Relaxed structures: R-3m CdCN2(01-12) on P63/mmc WSe2(0001)

5 cells of CdCN2(01-12) on 10 of WSe2(0001), with [4-1-3-1] along [5-4-10]; the film is strained by +2.8% and −1.5% in the plane and −0.5% along its normal. The learned potential PET-MAD placed the film on the substrate, for up to three pairs of terminations. DFT then relaxed up to 6 Å on each side of the interface, with the rest of the substrate held and the rest of the film rigid, and the same atoms of each slab alone.

The interface (35 C, 35 Cd, 70 N, 80 Se and 40 W atoms), relaxed in r2SCAN+rVV10:
260
Lattice="-1.6497 8.5719 0 -9.8979 -5.7146 0 0 0 57.6" pbc="T T F"
Se -9.892 -1.912 7.126
Se -6.592 -1.912 7.126
Se -8.242 0.946 7.126
Se -4.942 0.946 7.126
Se -1.643 0.946 7.126
Se -9.892 3.803 7.126
Se -6.592 3.803 7.126
Se -3.293 3.803 7.126
Se -4.942 6.66 7.126
Se -1.643 6.66 7.126
W -9.894 -3.816 8.789
W -8.245 -0.959 8.789
W -4.945 -0.959 8.789
W -9.894 1.898 8.789
W -6.595 1.898 8.789
W -3.296 1.898 8.789
W -8.245 4.755 8.789
W -4.945 4.755 8.789
W -1.646 4.755 8.789
W -3.296 7.613 8.789
Se -9.894 -1.912 10.45
Se -6.595 -1.912 10.45
Se -8.245 0.945 10.45
Se -4.945 0.945 10.45
Se -1.646 0.945 10.45
Se -9.894 3.803 10.45
Se -6.595 3.803 10.45
Se -3.295 3.803 10.45
Se -4.945 6.66 10.45
Se -1.646 6.66 10.45
Se -9.898 -3.81 13.766
Se -6.599 -3.81 13.766
Se -8.248 -0.952 13.766
Se -4.949 -0.952 13.766
Se -1.65 -0.952 13.766
Se -9.898 1.905 13.766
Se -6.599 1.905 13.766
Se -3.299 1.905 13.766
Se -4.949 4.762 13.766
Se -1.65 4.762 13.766
W -8.248 -4.762 15.432
W -9.898 -1.905 15.432
W -6.599 -1.905 15.432
W -3.299 -1.905 15.432
W -8.248 0.952 15.432
W -4.949 0.952 15.432
W -1.65 0.952 15.432
W -6.599 3.81 15.432
W -3.299 3.81 15.432
W -1.65 6.667 15.432
Se -9.898 -3.81 17.098
Se -6.599 -3.81 17.098
Se -8.248 -0.952 17.098
Se -4.949 -0.952 17.098
Se -1.65 -0.952 17.098
Se -9.898 1.905 17.098
Se -6.599 1.905 17.098
Se -3.299 1.905 17.098
Se -4.949 4.762 17.098
Se -1.65 4.762 17.098
Se -8.248 -4.762 20.307
Se -9.898 -1.905 20.307
Se -6.599 -1.905 20.307
Se -3.299 -1.905 20.307
Se -8.248 0.952 20.307
Se -4.949 0.952 20.307
Se -1.65 0.952 20.307
Se -6.599 3.81 20.307
Se -3.299 3.81 20.307
Se -1.65 6.667 20.307
W -9.898 -3.81 21.974
W -6.599 -3.81 21.974
W -8.248 -0.952 21.974
W -4.949 -0.952 21.974
W -1.65 -0.952 21.974
W -9.898 1.905 21.974
W -6.599 1.905 21.974
W -3.299 1.905 21.974
W -4.949 4.762 21.974
W -1.65 4.762 21.974
Se -8.248 -4.762 23.64
Se -9.898 -1.905 23.64
Se -6.599 -1.905 23.64
Se -3.299 -1.905 23.64
Se -8.248 0.952 23.64
Se -4.949 0.952 23.64
Se -1.65 0.952 23.64
Se -6.599 3.81 23.64
Se -3.299 3.81 23.64
Se -1.65 6.667 23.64
Se -9.916 -3.818 26.919
Se -6.601 -3.804 26.919
Se -8.256 -0.956 26.909
Se -1.665 -0.951 26.941
Se -4.953 -0.945 26.938
Se -9.914 1.898 26.91
Se -6.602 1.913 26.928
Se -3.307 1.906 26.94
Se -4.956 4.768 26.94
Se -1.672 4.759 26.93
W -8.253 -4.764 28.573
W -9.906 -1.908 28.576
W -6.614 -1.9 28.591
W -3.31 -1.902 28.611
W -8.26 0.948 28.576
W -4.958 0.961 28.602
W -1.659 0.951 28.609
W -6.613 3.817 28.597
W -3.313 3.806 28.61
W -1.66 6.664 28.593
Se -9.886 -3.807 30.245
Se -8.272 -0.954 30.241
Se -9.9 1.903 30.232
Se -6.619 -3.805 30.257
Se -4.969 -0.938 30.264
Se -6.626 1.91 30.261
Se -3.308 1.903 30.281
Se -4.965 4.763 30.27
Se -1.648 4.753 30.262
Se -3.299 7.616 30.28
N -4.715 -2.478 33.195
N -7.346 -0.155 33.232
N -1.111 1.55 33.233
N -3.716 3.837 33.205
N -9.996 2.145 33.343
C -8.16 -1.023 33.494
Cd -5.068 -0.222 33.528
C -1.921 0.681 33.497
C -4.525 2.972 33.488
Cd -1.443 3.796 33.525
C -7.173 5.237 33.498
Cd -4.085 6.069 33.538
Cd -8.711 -4.2 33.562
C -10.816 1.271 33.555
Cd -7.699 2.078 33.559
N -8.992 -1.904 33.762
N -2.742 -0.206 33.784
N -5.348 2.092 33.787
N -8.005 4.368 33.813
N -1.748 6.094 33.795
N -8.795 -4.3 35.892
N -5.155 -0.321 35.863
N -7.784 1.963 35.891
N -1.525 3.685 35.862
N -4.171 5.97 35.87
Cd -9.099 -2.005 36.224
Cd -2.829 -0.3 36.22
Cd -5.457 1.984 36.22
Cd -8.109 4.271 36.226
Cd -1.844 5.985 36.225
C -9.594 -5.146 36.281
C -5.959 -1.155 36.268
C -8.593 1.128 36.28
C -2.324 2.846 36.266
C -4.97 5.13 36.273
N -6.767 -1.991 36.669
N -0.497 -0.28 36.668
N -9.406 0.291 36.667
N -3.127 2.006 36.668
N -5.772 4.288 36.672
N -9.264 -2.253 38.528
N -2.995 -0.538 38.528
N -5.635 1.748 38.528
N -8.274 4.033 38.528
N -2.006 5.748 38.528
C -10.072 -3.028 39.031
Cd -6.935 -2.166 39.031
C -3.804 -1.313 39.031
Cd -9.574 0.119 39.031
C -6.443 0.973 39.031
Cd -3.306 1.834 39.031
C -9.082 3.258 39.031
Cd -5.945 4.12 39.031
C -2.814 4.973 39.031
Cd -2.316 8.12 39.031
N -4.611 -2.092 39.534
N -7.25 0.194 39.534
N -0.982 1.908 39.534
N -9.89 2.479 39.534
N -3.621 4.194 39.534
N -7.13 -2.498 41.336
N -9.769 -0.212 41.336
N -3.5 1.503 41.336
N -6.14 3.788 41.336
N -2.511 7.789 41.336
C -7.938 -3.273 41.839
Cd -4.8 -2.411 41.839
C -10.577 -0.987 41.839
Cd -7.44 -0.125 41.839
C -4.309 0.728 41.839
Cd -1.171 1.589 41.839
Cd -10.079 2.16 41.839
C -6.948 3.014 41.839
Cd -3.811 3.875 41.839
C -3.319 7.014 41.839
N -8.745 -4.052 42.342
N -5.116 -0.051 42.342
N -7.755 2.234 42.342
N -1.487 3.949 42.342
N -4.126 6.235 42.342
N -4.995 -2.743 44.144
N -7.635 -0.457 44.144
N -1.366 1.258 44.144
N -10.274 1.829 44.144
N -4.005 3.544 44.144
Cd -8.935 -4.371 44.647
C -8.443 -1.232 44.647
Cd -5.305 -0.37 44.647
C -2.174 0.483 44.647
C -11.082 1.054 44.647
Cd -7.945 1.915 44.647
C -4.814 2.769 44.647
Cd -1.676 3.63 44.647
C -7.453 5.054 44.647
Cd -4.316 5.916 44.647
N -9.25 -2.011 45.15
N -2.982 -0.296 45.15
N -5.621 1.989 45.15
N -8.26 4.275 45.15
N -1.992 5.99 45.15
N -9.115 -4.552 47.003
N -5.485 -0.551 47.003
N -8.125 1.734 47.003
N -1.856 3.449 47.003
N -4.496 5.735 47.003
C -9.922 -5.395 47.386
C -6.293 -1.395 47.386
C -8.932 0.891 47.386
C -2.664 2.605 47.386
C -5.303 4.891 47.386
Cd -9.431 -2.259 47.474
Cd -3.162 -0.544 47.474
Cd -5.802 1.742 47.474
Cd -8.441 4.028 47.474
Cd -2.172 5.742 47.474
N -7.096 -2.234 47.771
N -9.736 0.052 47.771
N -3.467 1.766 47.771
N -6.106 4.052 47.771
N -2.477 8.053 47.771
N -9.508 -2.329 49.916
N -3.239 -0.615 49.916
N -5.879 1.671 49.916
N -8.518 3.957 49.916
N -2.249 5.671 49.916
Cd -7.154 -2.307 50.123
Cd -9.793 -0.021 50.123
Cd -3.524 1.693 50.123
Cd -6.164 3.979 50.123
Cd -2.534 7.979 50.123
C -10.334 -3.211 50.211
C -4.065 -1.497 50.211
C -6.705 0.789 50.211
C -9.344 3.075 50.211
C -3.075 4.789 50.211
N -4.875 -2.364 50.475
N -7.514 -0.079 50.475
N -1.245 1.636 50.475
N -10.154 2.207 50.475
N -3.885 3.922 50.475

The strained slab of R-3m CdCN2(01-12) alone (35 C, 35 Cd and 70 N atoms), relaxed in r2SCAN+rVV10:
140
Lattice="-1.6497 8.5719 0 -9.8979 -5.7146 0 0 0 30.72" pbc="T T F"
N -4.732 -2.461 6.708
N -7.372 -0.176 6.708
N -1.103 1.539 6.708
N -10.011 2.11 6.708
N -3.743 3.825 6.708
C -8.179 -1.042 6.991
C -1.91 0.672 6.991
C -10.818 1.244 6.991
C -4.55 2.958 6.991
C -7.189 5.244 6.991
Cd -8.723 -4.235 7.083
Cd -5.094 -0.235 7.083
Cd -7.734 2.051 7.083
Cd -1.465 3.765 7.083
Cd -4.104 6.051 7.083
N -9.001 -1.923 7.304
N -2.732 -0.209 7.304
N -5.371 2.077 7.304
N -8.011 4.363 7.304
N -1.742 6.078 7.304
N -8.79 -4.323 9.406
N -5.161 -0.323 9.406
N -7.8 1.963 9.406
N -1.532 3.677 9.406
N -4.171 5.963 9.406
Cd -9.097 -2.014 9.734
Cd -2.828 -0.3 9.734
Cd -5.468 1.986 9.734
Cd -8.107 4.272 9.734
Cd -1.838 5.986 9.735
C -9.593 -5.161 9.802
C -5.964 -1.161 9.802
C -8.603 1.125 9.802
C -2.334 2.839 9.802
C -4.974 5.125 9.802
N -6.77 -2.002 10.195
N -0.501 -0.287 10.195
N -9.41 0.284 10.195
N -3.141 1.998 10.195
N -5.78 4.285 10.195
N -9.272 -2.259 12.048
N -3.003 -0.545 12.048
N -5.643 1.741 12.048
N -8.282 4.027 12.048
N -2.013 5.742 12.048
C -10.08 -3.034 12.552
Cd -6.943 -2.173 12.551
C -3.811 -1.32 12.552
Cd -9.582 0.113 12.551
C -6.451 0.966 12.552
Cd -3.313 1.828 12.551
C -9.09 3.252 12.552
Cd -5.953 4.113 12.551
C -2.821 4.966 12.552
Cd -2.324 8.114 12.551
N -4.619 -2.099 13.054
N -7.258 0.187 13.054
N -0.989 1.902 13.054
N -9.898 2.473 13.054
N -3.629 4.187 13.054
N -7.137 -2.504 14.856
N -9.777 -0.218 14.856
N -3.508 1.496 14.856
N -6.148 3.782 14.856
N -2.518 7.782 14.856
C -7.946 -3.279 15.36
Cd -4.808 -2.418 15.359
C -10.585 -0.993 15.36
Cd -7.448 -0.132 15.359
C -4.316 0.721 15.36
Cd -1.179 1.583 15.359
Cd -10.087 2.154 15.359
C -6.956 3.007 15.36
Cd -3.818 3.868 15.359
C -3.327 7.007 15.36
N -8.753 -4.058 15.862
N -5.124 -0.058 15.862
N -7.763 2.228 15.862
N -1.494 3.943 15.862
N -4.134 6.228 15.862
N -5.003 -2.749 17.664
N -7.642 -0.463 17.664
N -1.374 1.251 17.664
N -10.282 1.823 17.664
N -4.013 3.537 17.664
Cd -8.942 -4.377 18.167
C -8.451 -1.238 18.168
Cd -5.313 -0.377 18.167
C -2.182 0.476 18.168
C -11.09 1.048 18.168
Cd -7.953 1.909 18.167
C -4.821 2.762 18.168
Cd -1.684 3.623 18.167
C -7.461 5.048 18.168
Cd -4.323 5.909 18.167
N -9.258 -2.017 18.67
N -2.989 -0.303 18.67
N -5.629 1.983 18.67
N -8.268 4.269 18.67
N -1.999 5.983 18.67
N -9.122 -4.558 20.523
N -5.493 -0.558 20.523
N -8.133 1.728 20.523
N -1.864 3.443 20.523
N -4.503 5.728 20.523
C -9.93 -5.401 20.907
C -6.301 -1.401 20.907
C -8.94 0.885 20.907
C -2.671 2.599 20.907
C -5.311 4.885 20.907
Cd -9.439 -2.265 20.994
Cd -3.17 -0.55 20.994
Cd -5.809 1.735 20.994
Cd -8.449 4.021 20.994
Cd -2.18 5.736 20.994
N -7.104 -2.24 21.291
N -9.743 0.046 21.291
N -3.475 1.76 21.291
N -6.114 4.046 21.291
N -2.485 8.046 21.291
N -9.516 -2.336 23.436
N -3.247 -0.621 23.436
N -5.886 1.664 23.436
N -8.526 3.95 23.436
N -2.257 5.665 23.436
Cd -7.161 -2.313 23.643
Cd -9.801 -0.028 23.643
Cd -3.532 1.687 23.643
Cd -6.171 3.973 23.643
Cd -2.542 7.973 23.643
C -10.341 -3.217 23.731
C -4.073 -1.503 23.731
C -6.712 0.783 23.731
C -9.352 3.069 23.731
C -3.083 4.783 23.731
N -4.882 -2.371 23.995
N -7.522 -0.085 23.995
N -1.253 1.629 23.995
N -10.161 2.201 23.995
N -3.893 3.915 23.995
